Relaxed structures: Pnma BiCuS2(001) on Fm-3m LaP(100)

3 cells of BiCuS2(001) on 4 of LaP(100), with [100] along [001]; the film is strained by +3.6% and −2.1% in the plane and −1.3% along its normal. The learned potential PET-MAD placed the film on the substrate, for up to three pairs of terminations. DFT then relaxed up to 6 Å on each side of the interface, with the rest of the substrate held and the rest of the film rigid, and the same atoms of each slab alone.

The interface (24 Bi, 24 Cu, 32 La, 32 P and 48 S atoms), relaxed in r2SCAN+rVV10:
160
Lattice="4.2778 4.2778 0 -8.5556 8.5556 0 0 0 64" pbc="T T F"
P -0.001 0.009 7.075
La -2.137 2.151 7.126
La 2.141 2.151 7.126
P -4.279 4.287 7.075
P -0.001 4.287 7.075
La -6.415 6.429 7.126
La -2.137 6.429 7.126
P -4.279 8.565 7.075
P 2.133 2.144 10.037
P -2.145 6.421 10.037
P 2.133 6.421 10.037
P -2.145 10.699 10.037
La 0.003 0.008 10.069
La -4.275 4.286 10.069
La 0.003 4.286 10.069
La -4.275 8.564 10.069
P 0 0 13.049
La -2.139 2.139 13.049
La 2.139 2.139 13.049
P -4.278 4.278 13.049
P 0 4.278 13.049
La -6.417 6.417 13.049
La -2.139 6.417 13.049
P -4.278 8.556 13.049
La 0 0 16.074
P -2.139 2.139 16.074
P 2.139 2.139 16.074
La -4.278 4.278 16.074
La 0 4.278 16.074
P -6.417 6.417 16.074
P -2.139 6.417 16.074
La -4.278 8.556 16.074
P 0 0 19.099
La -2.139 2.139 19.099
La 2.139 2.139 19.099
P -4.278 4.278 19.099
P 0 4.278 19.099
La -6.417 6.417 19.099
La -2.139 6.417 19.099
P -4.278 8.556 19.099
La 0 0 22.124
P -2.139 2.139 22.124
P 2.139 2.139 22.124
La -4.278 4.278 22.124
La 0 4.278 22.124
P -6.417 6.417 22.124
P -2.139 6.417 22.124
La -4.278 8.556 22.124
La 2.126 2.149 25.115
La -2.151 2.167 25.141
P 0.011 4.311 25.127
La -6.419 6.432 25.118
La -2.151 6.438 25.139
P -4.293 4.293 25.187
P 4.245 4.281 25.169
P -4.277 8.585 25.169
P 2.036 2.092 27.983
P -2.167 6.405 28.026
P -6.397 6.532 27.988
P -2.085 2.263 28.078
La -0.055 4.351 28.109
La 4.224 4.306 28.203
La -4.246 8.57 28.183
La -4.289 4.316 28.263
Cu 1.719 2.12 30.17
Cu -6.288 6.57 30.183
Cu -2.002 2.781 30.324
S -2.4 8.55 30.619
S 0.488 5.622 30.783
S -4.863 11.513 30.962
S -3.028 4.59 31.539
S -0.097 2.011 31.559
S -5.861 7.769 31.982
Bi -1.525 6.531 32.204
Bi 1.452 3.855 32.495
Bi -4.043 9.525 32.511
Bi -7.893 8.662 33.919
Bi -2.255 2.929 34.009
Bi -5.074 5.798 33.961
S -0.445 4.663 34.59
S -3.279 7.488 34.642
S -6.118 10.382 34.605
Cu 1.496 3.726 35.554
Cu -1.356 6.578 35.554
Cu -4.208 9.43 35.554
S 3.09 5.339 35.657
S 0.239 8.191 35.657
S -2.613 11.043 35.657
S 0.951 3.2 37.708
S -1.901 6.052 37.708
S -4.753 8.904 37.708
Cu -0.645 1.587 37.811
Cu -3.497 4.438 37.811
Cu -6.349 7.29 37.811
S -2.534 2.55 38.818
S -5.386 5.402 38.818
S -8.238 8.254 38.818
Bi -0.039 5.076 39.364
Bi -2.891 7.928 39.364
Bi -5.742 10.78 39.364
Bi -0.552 1.655 41.103
Bi -3.404 4.507 41.103
Bi -6.256 7.359 41.103
S 1.939 4.188 41.65
S -0.912 7.04 41.65
S -3.764 9.892 41.65
Cu 0.046 5.148 42.655
Cu -2.806 8 42.655
Cu -5.658 10.852 42.655
S -1.546 3.534 42.755
S -4.398 6.386 42.755
S -7.25 9.238 42.755
S 0.592 5.678 44.808
S -2.26 8.53 44.808
S -5.112 11.382 44.808
Cu -2.09 3.01 44.911
Cu -4.942 5.862 44.911
Cu -7.794 8.714 44.911
S -0.197 2.051 45.916
S -3.049 4.903 45.916
S -5.901 7.755 45.916
Bi 1.584 3.804 46.458
Bi -1.268 6.655 46.458
Bi -4.12 9.507 46.458
Bi -2.176 2.939 48.199
Bi -5.028 5.791 48.199
Bi -7.88 8.643 48.199
S -0.393 4.69 48.743
S -3.245 7.542 48.743
S -6.097 10.394 48.743
Cu 1.496 3.726 49.75
Cu -1.356 6.578 49.75
Cu -4.208 9.43 49.75
S 3.09 5.339 49.852
S 0.239 8.191 49.852
S -2.613 11.043 49.852
S 0.951 3.2 51.904
S -1.901 6.052 51.904
S -4.753 8.904 51.904
Cu -0.645 1.587 52.007
Cu -3.497 4.438 52.007
Cu -6.349 7.29 52.007
S -2.508 2.58 53.016
S -5.36 5.432 53.016
S -8.211 8.284 53.016
Bi -0.008 5.098 53.503
Bi -2.86 7.95 53.503
Bi -5.711 10.802 53.503
Bi -0.56 1.674 55.465
Bi -3.412 4.526 55.465
Bi -6.264 7.378 55.465
S 1.947 4.181 56.002
S -0.905 7.033 56.002
S -3.757 9.885 56.002
Cu -0.119 4.967 56.43
Cu -2.971 7.819 56.43
Cu -5.823 10.671 56.43
S -1.616 3.472 57.115
S -4.468 6.324 57.115
S -7.319 9.175 57.115

The strained slab of Pnma BiCuS2(001) alone (24 Bi, 24 Cu and 48 S atoms), relaxed in r2SCAN+rVV10:
96
Lattice="4.2778 4.2778 0 -8.5556 8.5556 0 0 0 40.32" pbc="T T F"
S 0.438 5.694 6.83
S -2.413 8.545 6.83
S -5.265 11.397 6.83
Cu -2.335 2.919 7.498
Cu -5.187 5.771 7.498
Cu -8.039 8.623 7.498
S -0.279 2.124 7.936
S -3.131 4.976 7.936
S -5.983 7.828 7.936
Bi 1.499 3.902 8.477
Bi -1.353 6.754 8.477
Bi -4.205 9.605 8.477
Bi -2.224 3.043 10.43
Bi -5.076 5.895 10.43
Bi -7.928 8.747 10.43
S -0.448 4.807 10.898
S -3.3 7.659 10.898
S -6.152 10.51 10.898
Cu 1.421 3.817 11.933
Cu -1.431 6.669 11.933
Cu -4.283 9.521 11.933
S 3.015 5.43 12.036
S 0.164 8.281 12.036
S -2.688 11.133 12.036
S 0.876 3.291 14.088
S -1.976 6.143 14.088
S -4.828 8.995 14.088
Cu -0.72 1.677 14.191
Cu -3.572 4.529 14.191
Cu -6.424 7.381 14.191
S -2.609 2.641 15.197
S -5.461 5.493 15.197
S -8.313 8.345 15.197
Bi -0.114 5.167 15.743
Bi -2.966 8.019 15.743
Bi -5.817 10.871 15.743
Bi -0.627 1.746 17.482
Bi -3.479 4.598 17.482
Bi -6.331 7.45 17.482
S 1.864 4.279 18.029
S -0.988 7.13 18.029
S -3.839 9.982 18.029
Cu -0.029 5.239 19.034
Cu -2.881 8.091 19.034
Cu -5.733 10.943 19.034
S -1.622 3.625 19.134
S -4.473 6.476 19.134
S -7.325 9.328 19.134
S 0.517 5.769 21.187
S -2.335 8.62 21.187
S -5.187 11.472 21.187
Cu -2.165 3.101 21.29
Cu -5.017 5.953 21.29
Cu -7.869 8.805 21.29
S -0.272 2.142 22.296
S -3.124 4.994 22.296
S -5.976 7.846 22.296
Bi 1.509 3.894 22.837
Bi -1.343 6.746 22.837
Bi -4.195 9.598 22.837
Bi -2.251 3.03 24.578
Bi -5.103 5.882 24.578
Bi -7.955 8.734 24.578
S -0.468 4.781 25.123
S -3.32 7.633 25.123
S -6.172 10.485 25.123
Cu 1.421 3.817 26.129
Cu -1.431 6.669 26.129
Cu -4.283 9.521 26.129
S 3.015 5.43 26.232
S 0.164 8.281 26.232
S -2.688 11.133 26.232
S 0.876 3.291 28.284
S -1.976 6.143 28.284
S -4.828 8.995 28.284
Cu -0.72 1.677 28.387
Cu -3.572 4.529 28.387
Cu -6.424 7.381 28.387
S -2.583 2.671 29.395
S -5.435 5.523 29.395
S -8.287 8.375 29.395
Bi -0.083 5.189 29.883
Bi -2.935 8.041 29.883
Bi -5.786 10.893 29.883
Bi -0.635 1.765 31.845
Bi -3.487 4.617 31.845
Bi -6.339 7.469 31.845
S 1.872 4.272 32.381
S -0.98 7.124 32.381
S -3.832 9.976 32.381
Cu -0.194 5.058 32.81
Cu -3.046 7.91 32.81
Cu -5.898 10.761 32.81
S -1.691 3.563 33.495
S -4.543 6.414 33.495
S -7.394 9.266 33.495
